Relaxed crystal structures

In2GeTe4 (I-4), relaxed in r2SCAN+rVV10:
{"group": "I-4", "cell": {"a": 6.387, "c": 12.404}, "sites": [["In", "2a", 0, 0, 0], ["In", "2c", 0, 0.5, 0.25], ["Ge", "2b", 0, 0, 0.5], ["Te", "8g", 0.2203, 0.7337, 0.8598]]}
